Relaxed structures from a DFT study of the fcc Cu(111) / D022 Al3Hf(112) junction

They can include metastable forms and reference structures, such as a clean host or a free molecule. Learned potentials proposed many of the starting structures, and made any amorphous part.

The stack (45 Al, 72 Cu and 15 Hf atoms), relaxed in r2SCAN under constraints:
132
Lattice="7.6025 0 0 -4.1423 11.1788 0 0 0 33" pbc="T T F"
Cu 0.152 1.62 6.5
Cu 2.686 1.62 6.5
Cu 5.22 1.62 6.5
Cu -1.183 3.855 6.5
Cu 1.351 3.855 6.5
Cu 3.885 3.855 6.5
Cu 0.016 6.091 6.5
Cu 2.55 6.091 6.5
Cu 5.084 6.091 6.5
Cu -1.32 8.327 6.5
Cu 1.214 8.327 6.5
Cu 3.749 8.327 6.5
Cu -2.655 10.563 6.5
Cu -0.121 10.563 6.5
Cu 2.413 10.563 6.5
Cu 1.402 0.848 8.546
Cu 3.937 0.848 8.546
Cu 6.471 0.848 8.546
Cu 0.067 3.084 8.546
Cu 2.601 3.084 8.546
Cu 5.135 3.084 8.546
Cu -1.268 5.32 8.546
Cu 1.266 5.32 8.546
Cu 3.8 5.32 8.546
Cu -2.604 7.556 8.546
Cu -0.069 7.556 8.546
Cu 2.465 7.556 8.546
Cu -1.405 9.792 8.546
Cu 1.129 9.792 8.546
Cu 3.664 9.792 8.546
Cu 0.098 0.077 10.519
Cu 2.658 0.071 10.617
Cu 5.144 0.064 10.553
Cu 1.31 2.312 10.598
Cu 3.82 2.311 10.586
Cu 6.358 2.313 10.556
Cu -0.011 4.548 10.579
Cu 5.042 4.539 10.577
Cu 2.529 4.554 10.599
Cu -1.335 6.785 10.587
Cu 1.208 6.787 10.616
Cu 3.728 6.78 10.578
Cu -2.646 8.998 10.585
Cu 2.416 8.99 10.586
Cu -0.116 9.008 10.654
Cu -2.894 10.504 12.529
Cu 2.222 10.495 12.513
Cu -0.039 1.519 12.55
Cu 5.04 1.482 12.574
Cu -1.294 3.76 12.59
Cu 1.276 3.807 12.638
Cu -0.067 6.043 12.619
Cu 4.979 5.982 12.588
Cu 3.707 8.217 12.647
Cu 2.53 1.511 12.708
Cu 3.788 3.722 12.671
Cu 2.495 6.016 12.677
Cu -1.366 8.203 12.705
Cu 1.211 8.222 12.749
Cu -0.331 10.44 12.815
Cu 0.027 2.946 14.526
Cu 5.306 0.082 14.598
Cu 1.048 0.728 14.6
Cu -1.344 5.217 14.575
Cu 2.905 9.46 14.587
Cu -2.127 9.694 14.609
Cu 5.15 2.746 14.658
Cu 3.715 5.128 14.745
Cu 1.157 5.409 14.668
Cu -2.699 7.337 14.659
Cu 2.533 2.948 14.751
Cu 0.152 8.698 14.905
Hf 3.243 0.222 16.434
Hf 2.886 7.57 16.493
Al 6.119 1.295 16.574
Al 0.136 6.665 16.567
Al -3.623 10.468 16.62
Al 1.3 2.143 16.666
Al 5.051 5.914 16.706
Al -1.788 8.575 16.701
Al 1.375 9.852 16.675
Al 4.083 3.054 16.784
Hf -0.727 3.934 16.787
Al 2.115 4.812 16.781
Hf 0.026 8.503 18.886
Al -1.938 10.367 18.917
Al 4.981 0.131 18.964
Hf 0.202 1.024 18.962
Al 3.025 1.943 18.985
Al 1.071 3.814 19.048
Hf 3.917 4.768 19.017
Al -0.864 5.7 19.019
Al 1.942 6.613 18.953
Al 4.749 7.559 18.976
Al 2.834 9.397 18.958
Al 5.854 2.893 19.066
Al 1.998 0.925 21.327
Hf 4.809 1.853 21.34
Al 2.861 3.724 21.341
Hf 0.915 5.6 21.332
Al 3.725 6.533 21.332
Al -1.041 7.471 21.302
Al 1.772 8.388 21.316
Hf -3.008 9.328 21.295
Al -0.196 10.245 21.302
Al 2.627 11.173 21.318
Al 0.03 2.791 21.358
Al 5.695 4.661 21.358
Al 3.784 0.842 23.683
Al 6.608 1.775 23.685
Hf 1.826 2.705 23.683
Al 4.647 3.634 23.681
Al -0.131 4.568 23.683
Al 2.693 5.501 23.685
Hf -2.089 6.431 23.683
Al 0.732 7.361 23.681
Al 3.556 8.294 23.683
Al -1.221 9.228 23.685
Hf 1.599 10.157 23.683
Al -3.183 11.087 23.681
Al 5.563 0.74 26.035
Al 0.785 1.674 26.037
Al 3.609 2.607 26.039
Hf -1.173 3.537 26.037
Al 1.648 4.466 26.035
Al 4.472 5.4 26.037
Al -0.306 6.333 26.039
Hf 2.515 7.263 26.037
Al -2.267 8.193 26.035
Al 0.557 9.126 26.037
Al 3.382 10.06 26.039
Hf -1.4 10.989 26.037

One of the parted halves (75 Cu atoms), relaxed in r2SCAN with the first 30 atoms held:
75
Lattice="7.6025 0 0 -4.1423 11.1788 0 0 0 33" pbc="T T F"
Cu 0.152 1.62 6.5
Cu 2.686 1.62 6.5
Cu 5.22 1.62 6.5
Cu -1.183 3.855 6.5
Cu 1.351 3.855 6.5
Cu 3.885 3.855 6.5
Cu 0.016 6.091 6.5
Cu 2.55 6.091 6.5
Cu 5.084 6.091 6.5
Cu -1.32 8.327 6.5
Cu 1.214 8.327 6.5
Cu 3.749 8.327 6.5
Cu -2.655 10.563 6.5
Cu -0.121 10.563 6.5
Cu 2.413 10.563 6.5
Cu 1.402 0.848 8.546
Cu 3.937 0.848 8.546
Cu 6.471 0.848 8.546
Cu 0.067 3.084 8.546
Cu 2.601 3.084 8.546
Cu 5.135 3.084 8.546
Cu -1.268 5.32 8.546
Cu 1.266 5.32 8.546
Cu 3.8 5.32 8.546
Cu -2.604 7.556 8.546
Cu -0.069 7.556 8.546
Cu 2.465 7.556 8.546
Cu -1.405 9.792 8.546
Cu 1.129 9.792 8.546
Cu 3.664 9.792 8.546
Cu 0.114 0.081 10.582
Cu 2.648 0.081 10.582
Cu 5.182 0.08 10.582
Cu 1.314 2.317 10.582
Cu 3.848 2.316 10.582
Cu 6.381 2.316 10.582
Cu -0.02 4.551 10.582
Cu 2.514 4.552 10.582
Cu 5.048 4.553 10.582
Cu -1.357 6.788 10.582
Cu 1.177 6.788 10.583
Cu 3.712 6.788 10.582
Cu -2.694 9.024 10.581
Cu -0.158 9.023 10.581
Cu 2.376 9.024 10.582
Cu 0.027 1.549 12.619
Cu 2.561 1.549 12.619
Cu 5.095 1.548 12.619
Cu -1.308 3.784 12.619
Cu 1.226 3.784 12.619
Cu 3.759 3.784 12.618
Cu -0.111 6.019 12.618
Cu 2.425 6.02 12.618
Cu 4.959 6.021 12.619
Cu -1.445 8.255 12.618
Cu 1.089 8.256 12.618
Cu 3.623 8.256 12.619
Cu -2.782 10.492 12.618
Cu -0.249 10.493 12.619
Cu 2.286 10.492 12.619
Cu 1.281 0.78 14.635
Cu 3.816 0.781 14.636
Cu 6.35 0.781 14.635
Cu -0.054 3.016 14.636
Cu 2.48 3.016 14.636
Cu 5.014 3.017 14.635
Cu -1.389 5.252 14.636
Cu 1.145 5.253 14.633
Cu 3.679 5.252 14.634
Cu -2.725 7.489 14.637
Cu -0.192 7.488 14.634
Cu 2.343 7.488 14.635
Cu -1.526 9.724 14.635
Cu 1.008 9.724 14.634
Cu 3.54 9.724 14.635

One of the parted halves (45 Al and 15 Hf atoms), relaxed in r2SCAN with the first 24 atoms held:
60
Lattice="7.6025 0 0 -4.1423 11.1788 0 0 0 33" pbc="T T F"
Al 0.83 0.103 23.959
Al 3.655 1.036 23.957
Hf 6.475 1.966 23.959
Al 1.693 2.896 23.961
Al 4.518 3.829 23.959
Al -0.26 4.763 23.957
Hf 2.56 5.692 23.959
Al -2.222 6.622 23.961
Al 0.603 7.555 23.959
Al 3.427 8.489 23.957
Hf -1.355 9.419 23.959
Al 1.466 10.348 23.961
Al 6.654 0.205 26.311
Hf 1.872 1.134 26.313
Al 4.692 2.064 26.315
Al -0.086 2.997 26.313
Al 2.739 3.931 26.311
Hf 5.559 4.86 26.313
Al 0.777 5.79 26.315
Al 3.602 6.724 26.313
Al -1.176 7.657 26.311
Hf 1.644 8.587 26.313
Al -3.138 9.516 26.315
Al -0.313 10.45 26.313
Al -0.756 2.426 16.805
Al 2.925 6.147 16.809
Al -0.983 9.879 16.805
Al 4.173 1.689 16.93
Al 2.305 3.499 16.932
Al 0.256 5.413 16.929
Al -1.607 7.229 16.935
Al 3.946 9.142 16.932
Al 2.079 10.954 16.932
Hf 1.399 0.761 16.963
Hf 5.086 4.488 16.963
Hf 1.172 8.214 16.963
Hf 0.467 3.611 19.178
Hf 4.155 7.337 19.176
Hf 0.241 11.064 19.177
Al 7.23 0.825 19.267
Al 2.46 1.784 19.281
Al 5.255 2.715 19.256
Al 3.314 4.55 19.267
Al -1.455 5.51 19.282
Al 1.339 6.441 19.256
Al -0.6 8.278 19.267
Al 2.233 9.237 19.281
Al -2.574 10.168 19.256
Al 2.614 0.005 21.605
Al 5.439 0.935 21.581
Al 0.664 1.87 21.604
Hf 3.485 2.801 21.614
Al -1.301 3.732 21.604
Al 1.524 4.661 21.581
Al 4.352 5.596 21.604
Hf -0.43 6.527 21.614
Al 2.387 7.458 21.604
Al -2.391 8.387 21.58
Al 0.437 9.322 21.605
Hf 3.257 10.253 21.614
